Relaxed structures: F-43m SiC(110) on P-3m1 CaZn2As2(10-11)

5 cells of SiC(110) on 2 of CaZn2As2(10-11), with [001] along [1-210]; the film is strained by +1.8% and −5.0% in the plane and +1.5% along its normal. The learned potential PET-MAD placed the film on the substrate, for up to three pairs of terminations. DFT then relaxed up to 6 Å on each side of the interface, with the rest of the substrate held and the rest of the film rigid, and the same atoms of each slab alone.

The interface (28 As, 60 C, 14 Ca, 60 Si and 28 Zn atoms), relaxed in r2SCAN+rVV10:
190
Lattice="4.1336 0 0 0 15.6584 0 0 0 53.76" pbc="T T F"
Zn 4.13 2.436 7.295
Zn 2.063 10.265 7.295
As 2.062 3.704 7.414
As 4.129 11.533 7.414
Ca 4.125 5.819 7.736
Ca 2.058 13.649 7.736
As 4.125 0.099 7.86
As 2.058 7.928 7.86
Zn 2.06 1.232 8.764
Zn 4.127 9.061 8.764
Zn 2.067 4.061 9.915
Zn 0 11.891 9.915
As 4.131 5.314 10.645
As 2.064 13.143 10.645
Ca 2.063 7.471 10.884
Ca 4.13 15.301 10.884
As 2.064 1.788 11.167
As 4.131 9.617 11.167
Zn 0 3.026 11.831
Zn 2.067 10.855 11.831
Zn 0 5.731 13.124
Zn 2.067 13.56 13.124
As 2.067 6.963 13.832
As 0 14.792 13.832
Ca 2.067 1.282 14.069
Ca 0 9.111 14.069
As 0 3.43 14.307
As 2.067 11.259 14.307
Zn 2.067 4.662 15.015
Zn 0 12.492 15.015
Zn 2.067 7.367 16.308
Zn 0 15.197 16.308
As 2.067 0.77 17.016
As 0 8.6 17.016
Ca 0 2.919 17.253
Ca 2.067 10.748 17.253
As 2.067 5.067 17.49
As 0 12.896 17.49
Zn 0 6.299 18.198
Zn 2.067 14.129 18.198
Zn 2.067 1.175 19.491
Zn 0 9.004 19.491
As 0 2.407 20.199
As 2.067 10.236 20.199
Ca 2.067 4.556 20.437
Ca 0 12.385 20.437
As 0 6.704 20.674
As 2.067 14.533 20.674
Zn 0 0.107 21.382
Zn 2.067 7.936 21.382
Zn 0 2.812 22.675
Zn 2.067 10.641 22.675
As 0.01 11.901 23.328
As 2.013 4.066 23.407
Ca 2.218 14.096 23.641
Ca 4.023 6.198 23.729
As 0.235 0.516 23.788
As 1.919 8.364 23.958
Zn 2.329 1.721 24.381
Zn 3.957 9.581 24.621
Zn 3.355 11.893 25.624
Zn 1.99 4.647 25.838
As 2.833 2.275 26.749
As 2.905 13.973 26.67
Ca 0.778 0.27 26.901
As 3.891 5.689 26.931
Ca 1.608 8.003 27.127
As 3.939 10.287 27.218
Zn 0.905 12.545 27.502
Zn 0.666 3.425 27.643
C 1.703 0.106 29.247
Si 2.606 1.701 29.288
C 1.736 3.338 29.341
C 1.762 6.447 29.346
Si 2.721 10.958 29.318
C 1.763 12.553 29.307
Si 2.637 14.178 29.276
Si 2.715 4.909 29.354
C 1.758 9.417 29.383
Si 2.617 7.933 29.755
Si 0.692 0.107 30.791
C 3.797 1.695 30.783
Si 0.706 12.604 30.831
C 3.803 14.184 30.78
Si 0.697 3.272 30.864
C 3.817 4.833 30.864
Si 0.735 6.371 30.897
Si 0.727 9.502 30.906
C 3.817 11.044 30.852
C 3.874 7.932 31.013
C 1.725 0.108 32.392
Si 2.766 1.671 32.394
C 1.736 3.241 32.43
Si 2.774 4.806 32.444
Si 2.778 11.072 32.432
C 1.736 12.634 32.415
Si 2.768 14.201 32.387
C 1.752 6.366 32.476
Si 2.772 7.938 32.528
C 1.752 9.509 32.477
Si 0.712 0.107 33.975
C 3.804 1.67 33.974
Si 0.711 3.231 33.993
C 3.813 4.797 33.999
Si 0.709 6.361 34.014
C 3.828 7.938 34.036
Si 0.71 9.517 34.014
C 3.812 11.078 33.996
Si 0.713 12.643 33.986
C 3.803 14.204 33.971
C 1.744 0.108 35.558
Si 2.776 1.674 35.558
C 1.744 3.24 35.558
Si 2.776 4.806 35.558
C 1.744 6.371 35.558
Si 2.776 7.937 35.558
C 1.744 9.503 35.558
Si 2.776 11.069 35.558
C 1.744 12.635 35.558
Si 2.776 14.201 35.558
Si 0.709 0.108 37.12
C 3.811 1.674 37.12
Si 0.709 3.24 37.12
C 3.811 4.806 37.12
Si 0.709 6.372 37.12
C 3.811 7.937 37.12
Si 0.709 9.503 37.12
C 3.811 11.069 37.12
Si 0.709 12.635 37.12
C 3.811 14.201 37.12
C 1.744 0.108 38.681
Si 2.776 1.674 38.682
C 1.744 3.24 38.681
Si 2.776 4.806 38.682
C 1.744 6.371 38.681
Si 2.776 7.937 38.682
C 1.744 9.503 38.681
Si 2.776 11.069 38.682
C 1.744 12.635 38.681
Si 2.776 14.201 38.682
Si 0.709 0.108 40.243
C 3.811 1.674 40.243
Si 0.709 3.24 40.243
C 3.811 4.806 40.243
Si 0.709 6.372 40.243
C 3.811 7.937 40.243
Si 0.709 9.503 40.243
C 3.811 11.069 40.243
Si 0.709 12.635 40.243
C 3.811 14.201 40.243
C 1.746 0.107 41.799
Si 2.777 1.673 41.803
C 1.746 3.239 41.799
Si 2.777 4.805 41.803
C 1.746 6.371 41.799
Si 2.777 7.937 41.803
C 1.746 9.502 41.799
Si 2.777 11.068 41.803
C 1.746 12.634 41.799
Si 2.777 14.2 41.803
Si 0.706 0.109 43.343
Si 0.706 3.241 43.343
Si 0.706 6.372 43.343
Si 0.706 9.504 43.343
Si 0.706 12.636 43.343
C 3.806 1.675 43.368
C 3.806 4.806 43.368
C 3.806 7.938 43.368
C 3.806 11.07 43.368
C 3.806 14.201 43.368
C 1.764 0.11 44.926
C 1.764 3.241 44.926
C 1.764 6.373 44.926
C 1.764 9.505 44.926
C 1.764 12.636 44.926
Si 2.778 1.675 44.964
Si 2.778 4.807 44.964
Si 2.778 7.938 44.964
Si 2.778 11.07 44.964
Si 2.778 14.202 44.964
Si 0.489 0.11 46.258
Si 0.489 3.242 46.258
Si 0.489 6.374 46.258
Si 0.489 9.505 46.258
Si 0.489 12.637 46.258
C 3.836 1.675 46.492
C 3.836 4.807 46.492
C 3.836 7.938 46.492
C 3.836 11.07 46.492
C 3.836 14.202 46.492

The strained slab of F-43m SiC(110) alone (60 C and 60 Si atoms), relaxed in r2SCAN+rVV10:
120
Lattice="4.1336 0 0 0 15.6584 0 0 0 30.24" pbc="T T F"
C 1.746 0.109 6.5
C 1.746 3.241 6.5
C 1.745 6.372 6.5
C 1.746 9.504 6.499
C 1.745 12.636 6.499
Si 2.562 1.675 6.738
Si 2.562 4.807 6.739
Si 2.562 7.938 6.738
Si 2.562 11.07 6.738
Si 2.562 14.201 6.738
Si 0.707 0.109 8.04
Si 0.707 3.24 8.04
Si 0.706 6.373 8.04
Si 0.706 9.504 8.039
Si 0.706 12.635 8.039
C 3.823 1.674 8.08
C 3.824 4.806 8.08
C 3.822 7.938 8.079
C 3.823 11.069 8.08
C 3.823 14.202 8.08
C 1.735 0.108 9.645
C 1.735 3.241 9.644
C 1.734 6.373 9.645
C 1.732 9.504 9.645
C 1.732 12.635 9.645
Si 2.77 1.674 9.668
Si 2.77 4.807 9.668
Si 2.769 7.939 9.667
Si 2.769 11.069 9.667
Si 2.769 14.2 9.668
Si 0.714 0.109 11.212
C 3.814 1.675 11.217
Si 0.714 3.241 11.212
C 3.814 4.806 11.216
Si 0.713 6.372 11.213
C 3.813 7.938 11.216
Si 0.713 9.504 11.213
C 3.813 11.07 11.216
Si 0.713 12.636 11.213
C 3.814 14.202 11.216
C 1.745 0.109 12.777
Si 2.777 1.675 12.778
C 1.745 3.241 12.777
Si 2.777 4.807 12.778
C 1.745 6.373 12.777
Si 2.777 7.939 12.778
C 1.745 9.504 12.777
Si 2.777 11.07 12.778
C 1.745 12.636 12.777
Si 2.777 14.202 12.778
Si 0.711 0.11 14.339
C 3.812 1.675 14.339
Si 0.711 3.241 14.339
C 3.812 4.807 14.339
Si 0.711 6.373 14.339
C 3.812 7.939 14.339
Si 0.711 9.505 14.339
C 3.812 11.07 14.339
Si 0.711 12.636 14.339
C 3.812 14.202 14.339
C 1.745 0.109 15.901
Si 2.777 1.675 15.901
C 1.745 3.241 15.901
Si 2.777 4.807 15.901
C 1.745 6.373 15.901
Si 2.777 7.939 15.901
C 1.745 9.504 15.901
Si 2.777 11.07 15.901
C 1.745 12.636 15.901
Si 2.777 14.202 15.901
Si 0.711 0.11 17.463
C 3.812 1.675 17.462
Si 0.711 3.241 17.463
C 3.812 4.807 17.462
Si 0.711 6.373 17.463
C 3.812 7.939 17.462
Si 0.711 9.505 17.463
C 3.812 11.07 17.462
Si 0.711 12.636 17.463
C 3.812 14.202 17.462
C 1.748 0.109 19.018
Si 2.779 1.675 19.023
C 1.748 3.24 19.018
Si 2.779 4.806 19.023
C 1.748 6.372 19.018
Si 2.779 7.938 19.023
C 1.748 9.504 19.018
Si 2.779 11.069 19.023
C 1.748 12.635 19.018
Si 2.779 14.201 19.023
Si 0.707 0.11 20.562
C 3.808 1.676 20.587
Si 0.707 3.242 20.562
C 3.808 4.808 20.587
Si 0.707 6.374 20.562
C 3.808 7.939 20.587
Si 0.707 9.505 20.562
C 3.808 11.071 20.587
Si 0.707 12.637 20.562
C 3.808 14.203 20.587
C 1.766 0.111 22.146
C 1.766 3.243 22.146
C 1.766 6.374 22.146
C 1.766 9.506 22.146
C 1.766 12.638 22.146
Si 2.78 1.676 22.183
Si 2.78 4.808 22.183
Si 2.78 7.939 22.183
Si 2.78 11.071 22.183
Si 2.78 14.203 22.183
Si 0.49 0.112 23.477
Si 0.49 3.243 23.477
Si 0.49 6.375 23.477
Si 0.49 9.507 23.477
Si 0.49 12.638 23.477
C 3.837 1.676 23.712
C 3.837 4.808 23.712
C 3.837 7.94 23.712
C 3.837 11.071 23.712
C 3.837 14.203 23.712
